Relaxed point defects in Sn2GeSi (I-42d)

Each is one defect in a periodic cell, named by the atoms that it adds and removes. Nearby atoms may have rearranged, and its site needn't be the most stable one. Unless it was free, the lattice is the bulk crystal's, which may come from another functional.

One interstitial B atom (BGe12Si12Sn24, charge +2, atomic moments summing to 0.6 μB), loosely relaxed in r2SCAN:
49
Lattice="3.0347 -9.1042 -6.0695 3.0347 9.1042 -6.0695 9.1042 -3.0347 6.0695" pbc="T T T"
Ge 6.137 -2.963 -9.052
Ge 6.042 3.052 -9.095
Sn 4.622 -4.552 -7.593
Sn 7.618 -1.406 -7.561
Sn 4.494 1.543 -7.546
Si 6.049 -6.102 -6.068
Ge 3.039 -3.058 -6.079
Ge 9.103 -3.041 -6.074
Si 6.025 0.027 -6.058
Ge 9.077 3.012 -6.084
Si 6.057 6.012 -6.075
Sn 7.554 -4.582 -4.576
Sn 4.632 -1.584 -4.562
Sn 10.696 -1.535 -4.603
Sn 7.532 1.513 -4.556
Sn 4.543 -7.6 -4.538
Sn 13.678 -4.519 -4.505
Sn 4.609 4.576 -4.471
Si 6.08 -9.081 -3.057
Ge 9.086 -0.049 -3.109
Ge 9.092 -6.044 -3.006
Si 6.096 -3.089 -3.047
Si 12.141 -2.999 -3.023
Ge 3.107 -0.122 -2.988
Si 6.093 3.005 -3.002
Sn 10.595 1.565 -1.69
Sn 10.676 -10.496 -1.626
Sn 7.609 -1.601 -1.555
Sn 7.58 -7.62 -1.52
Sn 4.552 -4.531 -1.525
Sn 10.669 -4.541 -1.542
Sn 1.514 -1.588 -1.485
Sn 4.538 1.538 -1.51
Sn 7.611 4.499 -1.488
Si 9.123 -9.101 -0.057
Si 9.077 -3.123 -0.058
Ge 5.994 -0.136 -0.071
Si 9.191 2.906 0.119
Ge 11.903 0.137 0.21
B 10.147 1.247 1.076
Sn 10.585 -7.605 1.491
Sn 7.582 -4.577 1.491
Sn 10.603 -1.772 1.534
Sn 4.459 -1.582 1.543
Sn 7.42 1.452 1.464
Si 9.302 0.104 2.801
Si 9.14 -6.033 2.976
Ge 6.091 -3.04 3.037
Ge 9.096 -2.996 6.003

One interstitial B atom (BGe32Si32Sn64, charge +1), loosely relaxed in r2SCAN:
129
Lattice="12.139 12.139 0 -12.139 12.139 0 0 12.139 12.1391" pbc="T T T"
Si -3.036 3.035 0
Ge -6.068 6.07 -0.001
Si 3.024 15.19 0.006
Ge -0.129 18.305 0.113
Si -2.892 21.069 0.152
B -1.869 19.435 1.155
Sn -1.554 4.546 1.515
Sn -4.517 7.583 1.513
Sn 1.546 7.582 1.512
Sn -7.624 10.614 1.528
Sn -1.558 10.613 1.512
Sn 4.497 10.641 1.499
Sn -10.59 13.646 1.523
Sn -4.542 13.629 1.514
Sn 1.566 13.638 1.5
Sn 7.618 13.656 1.513
Sn -1.543 16.524 1.531
Sn -7.657 16.654 1.523
Sn 4.517 16.691 1.517
Sn -4.713 19.731 1.514
Sn 1.564 19.766 1.559
Sn -1.498 22.78 1.575
Si -2.887 18.354 2.845
Ge -0.002 3.036 3.033
Si -3.036 6.068 3.031
Si 3.026 6.067 3.029
Ge -6.068 9.102 3.037
Ge -0.005 9.104 3.031
Si -3.038 12.135 3.028
Si 3.031 12.143 3.035
Si 9.097 12.148 3.035
Si -9.078 12.164 3.041
Ge -6.05 15.194 3.029
Ge 6.064 15.175 3.032
Si 3.038 18.207 3.037
Ge 6.003 9.161 3.082
Ge 0.047 15.117 3.082
Ge 0.062 21.304 3.097
Sn -1.52 7.545 4.545
Sn 1.513 10.652 4.545
Sn 4.549 13.618 4.547
Sn 7.585 16.72 4.545
Sn -4.477 16.789 4.451
Sn -1.509 25.753 4.549
Sn -4.553 10.654 4.553
Sn -7.564 13.64 4.559
Sn -1.536 13.602 4.565
Sn -10.621 16.718 4.552
Sn 1.528 16.729 4.564
Sn -7.604 19.666 4.566
Sn -1.474 19.733 4.561
Sn 4.546 19.695 4.552
Sn -4.545 22.806 4.564
Sn 1.578 22.845 4.607
Ge -3.038 15.199 6.045
Si -6.043 18.206 6.039
Si -0.003 6.07 6.062
Ge -3.032 9.103 6.066
Ge 3.031 9.107 6.065
Si -6.062 12.145 6.074
Si 0 12.14 6.064
Si 6.06 12.145 6.071
Ge -9.097 15.18 6.075
Ge 3.04 15.171 6.075
Ge 9.098 15.161 6.056
Si -0.004 18.206 6.071
Si 6.055 18.2 6.055
Ge -3.038 21.244 6.075
Ge 3.067 21.258 6.103
Si 0.006 24.301 6.09
Sn -1.491 10.635 7.573
Sn -4.585 13.66 7.585
Sn 1.477 13.652 7.583
Sn -7.54 16.692 7.58
Sn -1.487 16.685 7.581
Sn 4.588 16.686 7.586
Sn -10.643 19.706 7.575
Sn -4.591 19.716 7.582
Sn 1.476 19.73 7.577
Sn 7.528 19.725 7.558
Sn -7.552 22.751 7.582
Sn -1.474 22.757 7.58
Sn 4.621 22.77 7.618
Sn -4.592 25.79 7.586
Sn 1.491 25.812 7.607
Sn -1.473 28.801 7.557
Ge 9.068 18.169 9.039
Si 0.047 9.151 9.059
Ge 3.036 12.142 9.093
Si -6.066 15.176 9.104
Si -0.006 15.171 9.097
Si 6.07 15.175 9.105
Ge -3.038 18.208 9.1
Ge 3.013 18.201 9.085
Si -6.072 21.239 9.098
Si -0.002 21.243 9.103
Si 6.095 21.233 9.129
Ge -3.044 24.265 9.091
Ge 3.037 24.282 9.114
Ge 9.098 24.261 9.122
Si -0.007 27.325 9.119
Ge 3.026 30.349 9.117
Sn -1.52 31.9 10.452
Sn -1.524 13.689 10.615
Sn 1.507 16.647 10.614
Sn -4.551 16.652 10.621
Sn -7.585 19.756 10.62
Sn -1.521 19.756 10.617
Sn 4.517 19.762 10.592
Sn -10.606 22.734 10.63
Sn -4.556 22.714 10.613
Sn 1.514 22.721 10.616
Sn -7.59 25.824 10.615
Sn -1.519 25.806 10.6
Sn 4.556 25.831 10.62
Sn -4.556 28.791 10.622
Sn 7.646 22.646 10.674
Sn 1.463 28.824 10.66
Ge -0.003 12.145 12.131
Si 3.014 15.157 12.127
Ge -0.002 18.207 12.135
Ge 5.99 18.169 12.1
Si -9.1 21.244 12.137
Si -3.039 21.242 12.133
Si 3.025 21.244 12.137
Ge -6.084 24.262 12.128
Ge -0.005 24.274 12.136
Ge 6.095 24.258 12.134
Si -3.066 27.262 12.11
